Relaxed structures from a DFT study of these cases:
- MoCl5 adsorbed on α-cristobalite SiO2(101) with 4.9 NH2 per nm²
- the reaction N-H* + MoCl5 → N-MoCl4* + HCl on α-cristobalite SiO2(101) with 4.9 NH2 per nm²

They can include metastable forms and reference structures, such as a clean host or a free molecule. Learned potentials proposed many of the starting structures, and made any amorphous part.

A slab (Cl5H24MoN8O56Si32, net moment 1 μB), relaxed in r2SCAN+rVV10 with the first 40 atoms held:
126
Lattice="12.8567 0 0 -2.0524 12.6918 0 0 0 27.5" pbc="T T F"
H 7.08 2.814 6
H 3.353 5.987 6
H -0.375 9.16 6
H 8.755 12.333 6
H 1.73 0.184 6.474
H 10.859 3.357 6.474
H 7.132 6.53 6.474
H 3.405 9.703 6.474
O 5.86 1.102 7.332
O 2.133 4.275 7.332
O 11.262 7.448 7.332
O 7.535 10.621 7.332
Si 6.589 2.542 7.355
Si 2.862 5.715 7.355
Si -0.866 8.888 7.355
Si 8.264 12.061 7.355
Si 2.254 0.294 7.843
O 9.266 0.518 7.774
Si 11.383 3.467 7.843
O 5.539 3.691 7.774
Si 7.656 6.64 7.843
O 1.812 6.864 7.774
Si 3.929 9.813 7.843
O 10.942 10.037 7.774
O 0 2.816 7.898
O 9.129 5.989 7.898
O 5.402 9.162 7.898
O 1.675 12.335 7.898
Si 5.232 0.017 8.345
O 2.383 1.84 8.29
Si 1.505 3.19 8.345
O 11.512 5.013 8.29
Si 10.634 6.363 8.345
O 7.785 8.186 8.29
Si 6.907 9.536 8.345
O 4.058 11.358 8.29
O 7.806 2.577 8.414
O 4.078 5.75 8.414
O 0.351 8.923 8.414
O 9.48 12.096 8.414
Si 9.104 1.722 8.845
Si 5.374 4.891 8.85
Si 10.78 11.24 8.849
O 10.408 2.675 8.866
O 6.681 5.843 8.865
Si 1.651 8.065 8.852
O 2.954 9.02 8.866
O -0.773 12.193 8.864
O 5.272 0.652 9.824
O 1.548 3.809 9.833
O 10.631 6.978 9.843
O 6.947 10.177 9.826
O 8.898 1.143 10.336
O 5.147 4.313 10.338
O 10.587 10.667 10.344
O 1.465 7.491 10.352
Si 4.638 0.417 11.282
O 0.146 2.176 11.34
Si 0.947 3.58 11.31
Si 10.067 6.717 11.332
O 5.652 8.408 11.25
Si 6.341 9.868 11.284
O 1.804 11.693 11.296
O 9.305 5.29 11.364
O 3.638 1.622 11.634
O -0.058 4.797 11.645
O 5.247 11.006 11.654
Si 9.472 1.271 11.841
Si 5.74 4.456 11.836
O 9.041 7.893 11.758
O 10.946 0.637 11.949
O 7.209 3.795 11.904
Si 2.017 7.671 11.863
Si -1.72 10.851 11.855
O 3.496 7.043 12.021
O -0.252 10.195 12.007
O 9.56 2.808 12.336
O 5.878 6.009 12.272
O 2.123 9.228 12.283
O -1.589 12.402 12.288
O 5.847 0.412 12.367
Si 12.451 1.075 12.393
O 2.132 3.589 12.41
Si 8.708 4.184 12.39
O 11.275 6.759 12.402
Si 5.036 7.393 12.359
O 7.511 9.944 12.397
Si 1.274 10.604 12.374
Si 5.088 12.214 12.716
O 8.466 0.418 12.783
Si 3.445 2.729 12.817
Si -0.264 5.908 12.813
Si 8.828 9.096 12.824
O 10.115 10.078 12.837
O 4.757 3.682 12.859
O 1.031 6.883 12.874
N 5.17 8.158 13.887
N 1.566 11.272 13.919
N -0.24 1.721 13.957
N 8.836 4.811 13.976
H -0.416 2.714 14.081
H 8.34 5.678 14.149
H 1.329 12.25 14.075
H 5.029 10.467 14.24
N 3.22 1.981 14.32
N -0.513 5.177 14.326
H 6.107 8.156 14.283
H 3.684 11.381 14.302
N 4.719 11.447 14.276
N 8.493 8.44 14.37
H 11.386 5.098 14.644
H 4.515 7.875 14.603
H 12.225 1.202 14.732
H 2.275 1.894 14.671
H 8.63 4.159 14.724
H 1.326 10.735 14.741
H 9.225 7.867 14.771
H 3.909 2.04 15.052
H 0.127 5.336 15.087
H 8.208 9.122 15.065
Cl 7.184 1.603 15.359
Cl 7.498 12.019 15.502
Mo 5.327 12.201 16.323
Cl 5.305 9.934 16.808
Cl 3.044 12.315 16.765
Cl 8.023 0.137 18.39

A slab (Cl5H24MoN8O56Si32, net moment 1 μB), relaxed in r2SCAN+rVV10 with the first 40 atoms held:
126
Lattice="12.8567 0 0 -2.0524 12.6918 0 0 0 27.5" pbc="T T F"
H 7.08 2.814 6
H 3.353 5.987 6
H -0.375 9.16 6
H 8.755 12.333 6
H 1.73 0.184 6.474
H 10.859 3.357 6.474
H 7.132 6.53 6.474
H 3.405 9.703 6.474
O 5.86 1.102 7.332
O 2.133 4.275 7.332
O 11.262 7.448 7.332
O 7.535 10.621 7.332
Si 6.589 2.542 7.355
Si 2.862 5.715 7.355
Si -0.866 8.888 7.355
Si 8.264 12.061 7.355
Si 2.254 0.294 7.843
O 9.266 0.518 7.774
Si 11.383 3.467 7.843
O 5.539 3.691 7.774
Si 7.656 6.64 7.843
O 1.812 6.864 7.774
Si 3.929 9.813 7.843
O 10.942 10.037 7.774
O 0 2.816 7.898
O 9.129 5.989 7.898
O 5.402 9.162 7.898
O 1.675 12.335 7.898
Si 5.232 0.017 8.345
O 2.383 1.84 8.29
Si 1.505 3.19 8.345
O 11.512 5.013 8.29
Si 10.634 6.363 8.345
O 7.785 8.186 8.29
Si 6.907 9.536 8.345
O 4.058 11.358 8.29
O 7.806 2.577 8.414
O 4.078 5.75 8.414
O 0.351 8.923 8.414
O 9.48 12.096 8.414
Si 5.376 4.894 8.848
Si 10.777 11.238 8.848
Si 9.106 1.72 8.852
O 10.412 2.672 8.865
O 6.68 5.846 8.864
Si 1.648 8.064 8.851
O 2.952 9.019 8.866
O -0.775 12.193 8.867
O 5.25 0.643 9.836
O 1.556 3.802 9.833
O 10.668 7.005 9.823
O 6.938 10.172 9.824
O 5.163 4.323 10.341
O 1.443 7.481 10.344
O 10.555 10.677 10.346
O 8.924 1.159 10.356
Si 4.659 0.387 11.314
O 0.18 2.144 11.347
Si 0.93 3.584 11.295
O 9.256 5.349 11.284
Si 10.05 6.758 11.29
O 5.539 8.538 11.331
Si 6.34 9.945 11.302
O 1.827 11.662 11.319
O -0.109 4.775 11.594
O 9.026 7.95 11.648
O 5.335 11.158 11.648
O 3.635 1.577 11.708
Si 5.727 4.507 11.847
Si -1.716 10.803 11.846
Si 9.441 1.364 11.876
Si 2.008 7.627 11.853
O -0.239 10.17 11.92
O 7.19 3.844 11.973
O 3.485 6.993 11.97
O 10.922 0.732 12.055
O 9.566 2.917 12.293
O 5.858 6.06 12.276
O 2.126 9.18 12.294
O -1.604 12.364 12.298
O 5.836 0.406 12.417
Si 12.459 1.037 12.372
O 2.108 3.625 12.405
Si 8.702 4.288 12.377
O 11.245 6.754 12.38
Si 4.998 7.43 12.382
O 7.545 9.959 12.376
Si 1.275 10.552 12.363
Si 3.421 2.756 12.798
O 4.707 3.738 12.842
Si -0.307 5.88 12.777
Si 8.84 9.08 12.804
Si 5.119 12.266 12.819
O 8.439 0.581 12.864
O 1.008 6.832 12.851
O 10.169 10.006 12.853
N 8.903 4.989 13.911
N 5.201 8.081 13.943
N 1.451 11.175 13.945
N -0.133 1.696 14.003
H -0.378 2.697 14.027
H 8.746 5.988 14.027
H 5.022 9.072 14.082
H 0.905 12.006 14.144
H 0.888 1.679 14.154
N 3.064 2.034 14.308
N -0.553 5.074 14.257
N 8.595 8.35 14.323
N 4.912 11.532 14.337
H 11.338 4.99 14.556
H 7.62 8.257 14.59
H 3.752 1.389 14.677
H 8.593 4.488 14.729
H 4.886 7.551 14.741
H 1.286 10.512 14.692
H 3.965 11.475 14.687
H 0.058 5.233 15.043
Cl 8.597 11.993 15.001
H 2.758 2.638 15.061
H 9.147 8.684 15.098
H 5.582 11.72 15.068
Cl 10.282 2.427 15.613
Cl -1.112 12.236 15.828
Mo 11.958 0.917 16.012
Cl 0.435 2.676 16.827
Cl 11.408 0.25 18.104

A slab (Cl5H24MoN8O56Si32, net moment 1 μB), relaxed in r2SCAN+rVV10 with the first 40 atoms held:
126
Lattice="12.8567 0 0 -2.0524 12.6918 0 0 0 27.5" pbc="T T F"
H 7.08 2.814 6
H 3.353 5.987 6
H -0.375 9.16 6
H 8.755 12.333 6
H 1.73 0.184 6.474
H 10.859 3.357 6.474
H 7.132 6.53 6.474
H 3.405 9.703 6.474
O 5.86 1.102 7.332
O 2.133 4.275 7.332
O 11.262 7.448 7.332
O 7.535 10.621 7.332
Si 6.589 2.542 7.355
Si 2.862 5.715 7.355
Si -0.866 8.888 7.355
Si 8.264 12.061 7.355
Si 2.254 0.294 7.843
O 9.266 0.518 7.774
Si 11.383 3.467 7.843
O 5.539 3.691 7.774
Si 7.656 6.64 7.843
O 1.812 6.864 7.774
Si 3.929 9.813 7.843
O 10.942 10.037 7.774
O 0 2.816 7.898
O 9.129 5.989 7.898
O 5.402 9.162 7.898
O 1.675 12.335 7.898
Si 5.232 0.017 8.345
O 2.383 1.84 8.29
Si 1.505 3.19 8.345
O 11.512 5.013 8.29
Si 10.634 6.363 8.345
O 7.785 8.186 8.29
Si 6.907 9.536 8.345
O 4.058 11.358 8.29
O 7.806 2.577 8.414
O 4.078 5.75 8.414
O 0.351 8.923 8.414
O 9.48 12.096 8.414
Si 9.104 1.721 8.854
O 10.41 2.673 8.866
Si 5.375 4.892 8.853
O 6.68 5.845 8.866
Si 1.648 8.065 8.852
O 2.954 9.018 8.865
Si 10.778 11.238 8.852
O -0.774 12.191 8.866
O 5.26 0.651 9.827
O 1.538 3.825 9.824
O 10.664 7.01 9.821
O 6.961 10.163 9.824
O 8.903 1.174 10.362
O 5.17 4.327 10.355
O 1.435 7.503 10.351
O 10.571 10.672 10.351
Si 4.654 0.418 11.299
O 0.17 2.171 11.338
Si 0.938 3.595 11.299
O 9.288 5.335 11.29
Si 10.058 6.761 11.29
O 5.548 8.525 11.322
Si 6.339 9.937 11.288
O 1.827 11.691 11.332
O 3.634 1.619 11.65
O -0.09 4.791 11.641
O 5.327 11.156 11.591
O 9.026 7.951 11.652
Si 9.46 1.332 11.874
Si 5.734 4.5 11.862
Si 1.999 7.669 11.859
Si -1.725 10.837 11.86
O 10.935 0.697 12
O 7.207 3.859 11.99
O 3.474 7.024 11.97
O -0.251 10.195 11.983
O 9.551 2.879 12.348
O 5.838 6.053 12.301
O 2.112 9.22 12.307
O -1.618 12.389 12.305
O 5.855 0.439 12.384
Si 12.462 1.086 12.4
O 2.142 3.631 12.377
Si 8.729 4.277 12.384
O 11.254 6.783 12.375
Si 4.991 7.432 12.379
O 7.521 9.957 12.389
Si 1.268 10.601 12.393
Si 3.438 2.751 12.799
Si -0.296 5.919 12.794
Si 8.83 9.087 12.799
Si 5.106 12.249 12.77
O 8.465 0.518 12.868
O 4.752 3.701 12.88
O 1.01 6.878 12.868
O 10.138 10.043 12.865
N 8.945 5.005 13.907
N 5.194 8.094 13.941
N -0.167 1.739 13.961
H 8.761 6 14.013
N 1.476 11.264 13.953
H -0.359 2.732 14.077
H 4.94 9.072 14.054
H 1.297 12.257 14.075
N 3.182 2.009 14.315
N -0.551 5.183 14.31
N 8.574 8.361 14.319
N 4.804 11.495 14.257
H 2.202 1.866 14.543
H 11.333 5.1 14.586
H 7.602 8.279 14.597
H 3.843 11.419 14.565
H 12.287 1.236 14.74
H 8.692 4.508 14.747
H 4.846 7.56 14.725
H 1.11 10.75 14.741
H 5.476 11.404 14.999
H 3.687 2.356 15.115
H 0.036 5.432 15.089
H 9.163 8.615 15.095
Cl 7.006 2.252 15.23
Cl 7.758 12.45 16.053
Cl 10.18 2.857 16.202
Mo 8.428 1.434 16.686
Cl 4.975 12.501 17.534
Cl 8.405 2.356 18.74

A slab (Cl5H24MoN8O56Si32, net moment 1 μB), relaxed in r2SCAN+rVV10 with the first 40 atoms held:
126
Lattice="12.8567 0 0 -2.0524 12.6918 0 0 0 27.5" pbc="T T F"
H 7.08 2.814 6
H 3.353 5.987 6
H -0.375 9.16 6
H 8.755 12.333 6
H 1.73 0.184 6.474
H 10.859 3.357 6.474
H 7.132 6.53 6.474
H 3.405 9.703 6.474
O 5.86 1.102 7.332
O 2.133 4.275 7.332
O 11.262 7.448 7.332
O 7.535 10.621 7.332
Si 6.589 2.542 7.355
Si 2.862 5.715 7.355
Si -0.866 8.888 7.355
Si 8.264 12.061 7.355
Si 2.254 0.294 7.843
O 9.266 0.518 7.774
Si 11.383 3.467 7.843
O 5.539 3.691 7.774
Si 7.656 6.64 7.843
O 1.812 6.864 7.774
Si 3.929 9.813 7.843
O 10.942 10.037 7.774
O 0 2.816 7.898
O 9.129 5.989 7.898
O 5.402 9.162 7.898
O 1.675 12.335 7.898
Si 5.232 0.017 8.345
O 2.383 1.84 8.29
Si 1.505 3.19 8.345
O 11.512 5.013 8.29
Si 10.634 6.363 8.345
O 7.785 8.186 8.29
Si 6.907 9.536 8.345
O 4.058 11.358 8.29
O 7.806 2.577 8.414
O 4.078 5.75 8.414
O 0.351 8.923 8.414
O 9.48 12.096 8.414
Si 9.104 1.72 8.848
Si 1.647 8.065 8.85
O 10.408 2.673 8.866
Si 5.376 4.892 8.854
O 6.679 5.848 8.865
O 2.953 9.018 8.865
Si 10.779 11.238 8.852
O -0.774 12.192 8.865
O 5.269 0.652 9.824
O 1.536 3.835 9.818
O 10.671 7.003 9.822
O 6.922 10.165 9.832
O 8.902 1.145 10.343
O 1.433 7.5 10.347
O 5.189 4.323 10.358
O 10.584 10.672 10.354
Si 4.663 0.43 11.297
O 0.175 2.179 11.329
Si 0.938 3.606 11.293
O 9.254 5.366 11.298
Si 10.06 6.771 11.293
Si 6.337 9.943 11.316
O 1.854 11.694 11.346
O 5.547 8.53 11.36
O 3.629 1.625 11.623
O -0.094 4.796 11.637
O 9.05 7.982 11.636
O 5.327 11.147 11.69
Si 9.484 1.33 11.841
Si 2.006 7.662 11.85
Si 5.746 4.489 11.869
O 3.479 7.009 11.949
Si -1.704 10.843 11.859
O 10.953 0.679 11.963
O 7.22 3.852 12.018
O -0.229 10.201 11.985
O 9.603 2.887 12.259
O 5.851 6.044 12.309
O 2.134 9.213 12.298
O -1.593 12.397 12.296
O 5.865 0.481 12.379
Si 12.47 1.084 12.381
O 2.147 3.646 12.363
Si 8.756 4.262 12.374
O 11.253 6.78 12.382
Si 4.988 7.411 12.388
O 7.542 9.965 12.393
Si 1.293 10.596 12.396
Si 3.43 2.747 12.783
Si -0.292 5.92 12.796
Si 8.853 9.099 12.799
Si 5.118 12.311 12.807
O 8.486 0.564 12.861
O 4.745 3.697 12.873
O 1.014 6.881 12.863
O 10.16 10.057 12.871
N -0.18 1.737 13.945
N 9.04 4.91 13.919
N 5.163 8.035 13.972
N 1.513 11.239 13.963
H -0.361 2.729 14.077
H 8.799 5.876 14.112
H 4.774 8.957 14.132
H 1.343 12.233 14.098
N 3.154 1.964 14.275
N -0.52 5.183 14.314
N 8.595 8.361 14.312
H 2.163 1.797 14.441
N 4.809 11.756 14.38
H 11.37 5.095 14.607
H 7.629 8.274 14.602
H 3.87 11.45 14.6
H 12.329 1.214 14.735
H 8.945 4.341 14.746
H 4.91 7.422 14.737
H 1.144 10.719 14.746
H 5.52 11.358 14.97
H 3.557 2.387 15.1
H 0.082 5.439 15.08
H 9.205 8.566 15.086
Cl 6.512 2.264 15.17
Cl 6.795 5.901 16.359
Mo 6.49 3.701 16.805
Cl 4.227 4.173 16.757
Cl 8.756 3.619 17.265
Cl 6.153 2.799 18.842

A slab (Cl5H24MoN8O56Si32, net moment 1 μB), relaxed in r2SCAN+rVV10 with the first 40 atoms held:
126
Lattice="12.8567 0 0 -2.0524 12.6918 0 0 0 27.5" pbc="T T F"
H 7.08 2.814 6
H 3.353 5.987 6
H -0.375 9.16 6
H 8.755 12.333 6
H 1.73 0.184 6.474
H 10.859 3.357 6.474
H 7.132 6.53 6.474
H 3.405 9.703 6.474
O 5.86 1.102 7.332
O 2.133 4.275 7.332
O 11.262 7.448 7.332
O 7.535 10.621 7.332
Si 6.589 2.542 7.355
Si 2.862 5.715 7.355
Si -0.866 8.888 7.355
Si 8.264 12.061 7.355
Si 2.254 0.294 7.843
O 9.266 0.518 7.774
Si 11.383 3.467 7.843
O 5.539 3.691 7.774
Si 7.656 6.64 7.843
O 1.812 6.864 7.774
Si 3.929 9.813 7.843
O 10.942 10.037 7.774
O 0 2.816 7.898
O 9.129 5.989 7.898
O 5.402 9.162 7.898
O 1.675 12.335 7.898
Si 5.232 0.017 8.345
O 2.383 1.84 8.29
Si 1.505 3.19 8.345
O 11.512 5.013 8.29
Si 10.634 6.363 8.345
O 7.785 8.186 8.29
Si 6.907 9.536 8.345
O 4.058 11.358 8.29
O 7.806 2.577 8.414
O 4.078 5.75 8.414
O 0.351 8.923 8.414
O 9.48 12.096 8.414
Si 9.103 1.719 8.852
O 10.408 2.672 8.866
Si 5.375 4.893 8.85
O 6.681 5.846 8.866
Si 1.649 8.065 8.855
O 2.954 9.018 8.865
Si 10.778 11.239 8.85
O -0.774 12.192 8.865
O 5.252 0.652 9.827
O 1.556 3.822 9.823
O 10.662 7.001 9.823
O 6.948 10.174 9.824
O 10.572 10.675 10.349
O 8.897 1.157 10.353
O 5.168 4.329 10.352
O 1.45 7.506 10.36
Si 4.653 0.43 11.306
O 0.14 2.201 11.331
Si 0.93 3.611 11.287
O 9.272 5.36 11.331
Si 10.053 6.778 11.294
O 5.523 8.538 11.295
Si 6.326 9.946 11.289
O 1.812 11.71 11.342
O -0.078 4.837 11.58
O 9.036 7.983 11.633
O 5.312 11.155 11.625
O 3.643 1.64 11.66
Si 9.459 1.33 11.861
Si 5.73 4.507 11.857
Si 1.994 7.679 11.875
Si -1.723 10.857 11.856
O 10.934 0.691 11.984
O 7.199 3.86 11.989
O 3.471 7.041 12.019
O -0.254 10.208 11.987
O 9.564 2.885 12.3
O 5.844 6.064 12.287
O 2.104 9.23 12.317
O -1.608 12.413 12.285
O 5.858 0.451 12.383
Si 12.454 1.099 12.388
O 2.117 3.638 12.385
Si 8.721 4.266 12.39
O 11.251 6.801 12.378
Si 5.004 7.444 12.369
O 7.508 9.949 12.391
Si 1.263 10.614 12.403
Si 3.425 2.774 12.804
Si -0.306 5.916 12.773
Si 8.835 9.106 12.792
Si 5.111 12.271 12.79
O 8.467 0.54 12.871
O 4.728 3.741 12.876
O 0.998 6.882 12.881
O 10.129 10.079 12.861
N -0.183 1.752 13.949
N 8.937 4.926 13.949
N 5.28 8.118 13.913
N 1.486 11.266 13.96
H -0.398 2.739 14.076
H 8.757 5.918 14.078
H 5.094 9.103 14.086
H 1.237 12.237 14.119
N -0.615 5.099 14.232
N 3.16 2.077 14.333
N 8.617 8.365 14.313
N 4.862 11.508 14.295
H 11.254 5.016 14.462
H 2.194 1.98 14.622
H 7.658 8.306 14.63
H 3.888 11.402 14.56
H 12.339 1.22 14.74
H 8.599 4.404 14.744
H 5.167 7.571 14.752
H 1.258 10.698 14.764
H 3.781 2.259 15.103
H -0.062 5.225 15.064
H 9.242 8.607 15.065
H 5.428 11.78 15.083
Cl 3.085 5.777 15.169
Cl 3.127 8.929 16.121
Cl 0.097 8.03 16.206
Mo 2.027 6.98 16.686
Cl 0.786 5.169 17.453
Cl 2.915 7.14 18.742

A slab (Cl5H24MoN8O56Si32, net moment 1 μB), relaxed in r2SCAN+rVV10 with the first 40 atoms held:
126
Lattice="12.8567 0 0 -2.0524 12.6918 0 0 0 27.5" pbc="T T F"
H 7.08 2.814 6
H 3.353 5.987 6
H -0.375 9.16 6
H 8.755 12.333 6
H 1.73 0.184 6.474
H 10.859 3.357 6.474
H 7.132 6.53 6.474
H 3.405 9.703 6.474
O 5.86 1.102 7.332
O 2.133 4.275 7.332
O 11.262 7.448 7.332
O 7.535 10.621 7.332
Si 6.589 2.542 7.355
Si 2.862 5.715 7.355
Si -0.866 8.888 7.355
Si 8.264 12.061 7.355
Si 2.254 0.294 7.843
O 9.266 0.518 7.774
Si 11.383 3.467 7.843
O 5.539 3.691 7.774
Si 7.656 6.64 7.843
O 1.812 6.864 7.774
Si 3.929 9.813 7.843
O 10.942 10.037 7.774
O 0 2.816 7.898
O 9.129 5.989 7.898
O 5.402 9.162 7.898
O 1.675 12.335 7.898
Si 5.232 0.017 8.345
O 2.383 1.84 8.29
Si 1.505 3.19 8.345
O 11.512 5.013 8.29
Si 10.634 6.363 8.345
O 7.785 8.186 8.29
Si 6.907 9.536 8.345
O 4.058 11.358 8.29
O 7.806 2.577 8.414
O 4.078 5.75 8.414
O 0.351 8.923 8.414
O 9.48 12.096 8.414
Si 9.105 1.722 8.845
Si 5.374 4.891 8.85
Si 10.78 11.24 8.849
O 10.408 2.675 8.866
O 6.681 5.843 8.865
Si 1.651 8.065 8.852
O 2.954 9.02 8.866
O -0.773 12.193 8.864
O 5.272 0.652 9.824
O 1.547 3.809 9.833
O 10.63 6.979 9.842
O 6.947 10.177 9.826
O 8.899 1.144 10.337
O 5.146 4.312 10.338
O 10.587 10.666 10.344
O 1.465 7.491 10.353
Si 4.639 0.416 11.282
O 0.147 2.175 11.34
Si 0.947 3.579 11.31
Si 10.067 6.716 11.331
O 5.654 8.408 11.251
Si 6.342 9.868 11.284
O 1.806 11.692 11.295
O 9.306 5.289 11.362
O 3.638 1.621 11.634
O -0.058 4.796 11.646
O 5.248 11.007 11.655
Si 9.473 1.271 11.842
Si 5.74 4.455 11.835
O 9.04 7.891 11.759
O 7.209 3.795 11.902
Si 2.018 7.671 11.864
Si -1.719 10.85 11.854
O 10.946 0.637 11.951
O 3.497 7.044 12.021
O -0.251 10.195 12.006
O 9.56 2.808 12.337
O 5.878 6.007 12.271
O 2.123 9.228 12.285
O -1.589 12.4 12.287
O 5.847 0.412 12.367
Si 12.452 1.074 12.393
O 2.133 3.589 12.41
Si 8.708 4.184 12.389
O 11.276 6.758 12.401
Si 5.037 7.392 12.36
O 7.513 9.944 12.396
Si 1.275 10.604 12.374
Si 5.089 12.214 12.717
O 8.466 0.419 12.783
Si 3.446 2.728 12.817
Si -0.264 5.908 12.813
Si 8.828 9.095 12.824
O 10.116 10.076 12.837
O 4.758 3.68 12.858
O 1.031 6.882 12.874
N 5.173 8.157 13.887
N 1.565 11.274 13.919
N -0.237 1.719 13.958
N 8.834 4.812 13.974
H -0.411 2.713 14.082
H 8.342 5.683 14.143
H 1.33 12.253 14.073
H 5.029 10.468 14.242
N 3.22 1.979 14.319
N -0.512 5.177 14.327
H 6.112 8.159 14.278
H 3.685 11.384 14.305
N 4.72 11.449 14.277
N 8.492 8.441 14.37
H 11.386 5.094 14.641
H 4.523 7.869 14.606
H 12.228 1.201 14.732
H 2.276 1.892 14.67
H 8.623 4.165 14.723
H 1.323 10.738 14.741
H 9.223 7.868 14.773
H 3.908 2.046 15.053
H 0.122 5.348 15.089
H 8.206 9.124 15.065
Cl 7.179 1.605 15.36
Cl 7.502 12.028 15.503
Mo 5.33 12.204 16.324
Cl 5.318 9.937 16.811
Cl 3.047 12.306 16.77
Cl 8.025 0.146 18.39

A slab (H24N8O56Si32), relaxed in r2SCAN+rVV10 with the first 40 atoms held:
120
Lattice="12.8567 0 0 -2.0524 12.6918 0 0 0 27.5" pbc="T T F"
H 7.08 2.814 6
H 3.353 5.987 6
H -0.375 9.16 6
H 8.755 12.333 6
H 1.73 0.184 6.474
H 10.859 3.357 6.474
H 7.132 6.53 6.474
H 3.405 9.703 6.474
O 5.86 1.102 7.332
O 2.133 4.275 7.332
O 11.262 7.448 7.332
O 7.535 10.621 7.332
Si 6.589 2.542 7.355
Si 2.862 5.715 7.355
Si -0.866 8.888 7.355
Si 8.264 12.061 7.355
Si 2.254 0.294 7.843
O 9.266 0.518 7.774
Si 11.383 3.467 7.843
O 5.539 3.691 7.774
Si 7.656 6.64 7.843
O 1.812 6.864 7.774
Si 3.929 9.813 7.843
O 10.942 10.037 7.774
O 0 2.816 7.898
O 9.129 5.989 7.898
O 5.402 9.162 7.898
O 1.675 12.335 7.898
Si 5.232 0.017 8.345
O 2.383 1.84 8.29
Si 1.505 3.19 8.345
O 11.512 5.013 8.29
Si 10.634 6.363 8.345
O 7.785 8.186 8.29
Si 6.907 9.536 8.345
O 4.058 11.358 8.29
O 7.806 2.577 8.414
O 4.078 5.75 8.414
O 0.351 8.923 8.414
O 9.48 12.096 8.414
Si 5.374 4.89 8.845
Si 10.778 11.241 8.845
Si 9.103 1.719 8.852
O 10.407 2.674 8.865
O 6.68 5.842 8.866
Si 1.651 8.066 8.855
O 2.955 9.02 8.865
O -0.773 12.192 8.865
O 5.27 0.653 9.824
O 1.543 3.826 9.825
O 10.654 6.99 9.835
O 6.957 10.157 9.834
O 8.9 1.152 10.35
O 5.142 4.291 10.325
O 10.559 10.673 10.338
O 1.474 7.507 10.364
Si 4.673 0.437 11.303
O 0.149 2.185 11.325
Si 0.94 3.594 11.298
O 9.289 5.315 11.328
Si 10.066 6.732 11.311
O 5.611 8.487 11.327
Si 6.344 9.929 11.307
O 1.841 11.71 11.342
O 3.65 1.64 11.634
O -0.075 4.803 11.639
O 5.327 11.128 11.642
O 9.044 7.917 11.71
Si 5.74 4.47 11.815
Si -1.716 10.857 11.833
Si 9.461 1.295 11.861
O 7.206 3.804 11.902
Si 2.012 7.691 11.881
O -0.247 10.202 11.935
O 10.941 0.661 11.969
O 3.487 7.059 12.058
O 5.888 6.033 12.194
O 9.581 2.85 12.315
O 2.102 9.241 12.325
O -1.593 12.406 12.278
O 5.873 0.479 12.382
Si 12.455 1.084 12.378
O 2.13 3.616 12.391
Si 8.708 4.209 12.36
O 11.255 6.763 12.404
Si 5.033 7.402 12.383
O 7.531 9.961 12.417
Si 1.257 10.622 12.388
Si 3.446 2.758 12.797
Si -0.277 5.915 12.803
Si 8.847 9.1 12.795
O 10.139 10.077 12.837
Si 5.093 12.253 12.803
O 8.469 0.506 12.859
O 4.752 3.722 12.859
O 1.015 6.889 12.877
N -0.201 1.738 13.942
N 8.832 4.864 13.942
N 1.4 11.293 13.946
N 5.199 8.025 13.966
H -0.399 2.728 14.063
H 8.342 5.741 14.082
H 1.201 12.283 14.063
N 3.194 2.027 14.311
N -0.53 5.178 14.318
H 6.148 8.015 14.328
N 8.561 8.381 14.332
N 4.751 11.566 14.316
H 5.152 10.65 14.48
H 3.751 11.496 14.482
H 2.234 1.957 14.623
H 11.365 5.1 14.623
H 12.282 1.218 14.723
H 8.587 4.233 14.694
H 4.563 7.672 14.666
H 9.324 7.804 14.668
H 1.064 10.77 14.74
H 3.84 2.173 15.068
H 0.097 5.364 15.084
H 8.318 9.033 15.067
